Relaxed structures: P63/mmc Mg(0001) on I41/amd YSi2(103)

13 cells of Mg(0001) on 3 of YSi2(103), with [2-750] along [3-3-1]; the film is strained by +4.7% and −4.2% in the plane and −0.3% along its normal. The learned potential PET-MAD placed the film on the substrate, for up to three pairs of terminations. DFT then relaxed up to 6 Å on each side of the interface, with the rest of the substrate held and the rest of the film rigid, and the same atoms of each slab alone.

The interface (Mg65Si48Y24), relaxed in r2SCAN+rVV10:
137
Lattice="-5.9291 -9.4018 0 5.9291 -9.4018 0 0 0 38.4" pbc="T T F"
Si -0.007 -14.223 7.478
Si -1.983 -4.821 7.478
Si 1.97 -4.821 7.478
Si -3.953 -10.127 8.039
Si 0 -10.127 8.039
Si 3.953 -10.127 8.039
Y -3.957 -6.888 8.323
Y -0.004 -6.888 8.323
Y 3.949 -6.888 8.323
Si 0.002 -18.559 8.873
Y -1.982 -12.366 8.936
Y 1.97 -12.366 8.936
Si -1.975 -9.158 8.873
Si 1.978 -9.158 8.873
Y -0.006 -2.964 8.936
Si -0.003 -14.573 9.737
Si -1.979 -5.171 9.737
Si 1.974 -5.171 9.737
Si -0.005 -16.84 10.501
Si -1.982 -7.438 10.501
Si 1.971 -7.438 10.501
Si -0.003 -12.816 11.27
Y -3.955 -9.673 11.25
Y -0.003 -9.673 11.25
Y 3.95 -9.673 11.25
Si -1.979 -3.415 11.27
Si 1.974 -3.415 11.27
Y -1.978 -15.012 12.049
Y 1.974 -15.012 12.049
Si -1.979 -11.855 12.012
Si 1.974 -11.855 12.012
Y -0.002 -5.61 12.049
Si -0.002 -2.453 12.012
Si 0 -17.241 12.769
Si -1.976 -7.839 12.769
Si 1.976 -7.839 12.769
Si -1.976 -10.057 13.514
Si 1.976 -10.057 13.514
Si 0 -0.655 13.514
Si -0.005 -15.426 14.28
Y -3.962 -12.27 14.27
Y -0.002 -12.28 14.265
Y 3.942 -12.276 14.269
Si -1.972 -6.02 14.283
Si 1.966 -6.01 14.281
Si -1.982 -14.47 15.05
Y -3.953 -8.22 15.014
Y -0.006 -8.21 14.992
Y 3.943 -8.197 15.013
Si 1.98 -14.493 15.056
Si -0.003 -5.061 15.067
Si -1.973 -10.414 15.795
Si 1.954 -10.396 15.794
Si -0.024 -0.985 15.802
Si -1.967 -12.666 16.546
Si 1.962 -12.66 16.518
Si -0.024 -3.24 16.555
Y 0.011 -14.95 17.299
Y -1.958 -5.522 17.321
Y 1.975 -5.465 17.305
Si 0.005 -18.061 17.403
Si -1.96 -8.678 17.36
Si 1.991 -8.63 17.357
Y -3.948 -10.906 17.891
Y 0.006 -10.896 17.916
Y 3.888 -10.866 17.904
Si 0.013 -7.721 18.294
Si 3.965 -7.632 18.274
Si -3.92 -7.786 18.365
Si -1.932 -13.106 18.805
Si 2.019 -13.12 18.772
Si -0.031 -3.554 18.849
Mg -0.025 -17.094 20.445
Mg 0.372 -5.975 20.422
Mg 2.757 -8.557 20.511
Mg 3.59 -5.726 20.498
Mg -2.789 -6.695 20.597
Mg 0.524 -14.106 20.658
Mg 1.746 -11.252 20.737
Mg -0.422 -8.907 20.709
Mg -1.952 -3.883 20.66
Mg 1.822 -3.287 20.684
Mg -0.529 -1.256 20.697
Mg -3.574 -9.549 20.806
Mg -1.358 -11.647 20.899
Mg 4.206 -7.264 23.144
Mg 1.416 -15.94 23.159
Mg -0.914 -13.717 23.239
Mg 2.313 -13.081 23.223
Mg 3.344 -10.202 23.182
Mg -5.414 -9.393 23.247
Mg -2.141 -8.654 23.249
Mg 1.082 -7.944 23.162
Mg -1.26 -5.798 23.163
Mg 1.933 -5.069 23.178
Mg -0.318 -2.953 23.225
Mg -3.145 -11.526 23.319
Mg 0.142 -10.822 23.323
Mg 0.025 -16.993 25.768
Mg -2.256 -14.823 25.768
Mg 0.937 -14.1 25.768
Mg -1.344 -11.93 25.768
Mg 1.849 -11.207 25.768
Mg 5.041 -10.484 25.768
Mg -3.624 -9.76 25.768
Mg -0.432 -9.037 25.768
Mg 2.761 -8.314 25.768
Mg -2.712 -6.868 25.768
Mg 0.481 -6.144 25.768
Mg -1.8 -3.975 25.768
Mg 1.393 -3.252 25.768
Mg 1.462 -15.901 28.355
Mg -0.818 -13.732 28.355
Mg 2.374 -13.008 28.355
Mg -3.099 -11.562 28.355
Mg 0.094 -10.839 28.355
Mg 3.286 -10.116 28.355
Mg -5.379 -9.392 28.355
Mg -2.187 -8.669 28.355
Mg 1.006 -7.946 28.355
Mg 4.199 -7.223 28.355
Mg -1.274 -5.776 28.355
Mg 1.918 -5.053 28.355
Mg -0.362 -2.883 28.355
Mg 0.024 -16.986 30.96
Mg -2.257 -14.816 30.96
Mg 0.936 -14.093 30.96
Mg -1.344 -11.923 30.96
Mg 1.848 -11.2 30.96
Mg 5.041 -10.477 30.96
Mg -3.625 -9.754 30.96
Mg -0.432 -9.03 30.96
Mg 2.76 -8.307 30.96
Mg -2.713 -6.861 30.96
Mg 0.48 -6.138 30.96
Mg -1.8 -3.968 30.96
Mg 1.392 -3.245 30.96

The strained slab of P63/mmc Mg(0001) alone (Mg65), relaxed in r2SCAN+rVV10:
65
Lattice="-5.9291 -9.4018 0 5.9291 -9.4018 0 0 0 24" pbc="T T F"
Mg 0 -16.98 6.816
Mg -2.279 -14.809 6.817
Mg 0.909 -14.09 6.808
Mg -1.364 -11.914 6.826
Mg 1.829 -11.193 6.833
Mg 5.016 -10.471 6.821
Mg -3.649 -9.748 6.814
Mg -0.451 -9.022 6.807
Mg 2.738 -8.3 6.81
Mg -2.735 -6.854 6.816
Mg 0.456 -6.13 6.817
Mg -1.826 -3.963 6.804
Mg 1.372 -3.239 6.815
Mg 1.454 -15.944 9.42
Mg -0.824 -13.777 9.425
Mg 2.368 -13.053 9.416
Mg -3.104 -11.605 9.422
Mg 0.081 -10.882 9.421
Mg 3.277 -10.152 9.432
Mg -5.385 -9.438 9.422
Mg -2.193 -8.71 9.416
Mg 0.997 -7.989 9.416
Mg 4.189 -7.263 9.421
Mg -1.283 -5.817 9.424
Mg 1.909 -5.092 9.423
Mg -0.371 -2.927 9.42
Mg 0.009 -17.002 12.004
Mg -2.272 -14.832 12.004
Mg 0.921 -14.109 12.004
Mg -1.359 -11.939 12.004
Mg 1.833 -11.216 12.004
Mg 5.026 -10.493 12.004
Mg -3.64 -9.77 12.004
Mg -0.447 -9.046 12.004
Mg 2.745 -8.323 12.004
Mg -2.728 -6.877 12.004
Mg 0.465 -6.154 12.004
Mg -1.816 -3.984 12.004
Mg 1.377 -3.261 12.004
Mg 1.446 -15.911 14.591
Mg -0.834 -13.741 14.591
Mg 2.359 -13.018 14.591
Mg -3.114 -11.571 14.591
Mg 0.078 -10.848 14.591
Mg 3.271 -10.125 14.591
Mg -5.395 -9.402 14.591
Mg -2.202 -8.678 14.591
Mg 0.99 -7.955 14.591
Mg 4.183 -7.232 14.591
Mg -1.29 -5.785 14.591
Mg 1.902 -5.062 14.591
Mg -0.378 -2.893 14.591
Mg 0.008 -16.995 17.196
Mg -2.272 -14.825 17.196
Mg 0.92 -14.102 17.196
Mg -1.36 -11.932 17.196
Mg 1.832 -11.209 17.196
Mg 5.025 -10.486 17.196
Mg -3.64 -9.763 17.196
Mg -0.448 -9.04 17.196
Mg 2.745 -8.316 17.196
Mg -2.728 -6.87 17.196
Mg 0.464 -6.147 17.196
Mg -1.816 -3.977 17.196
Mg 1.376 -3.254 17.196
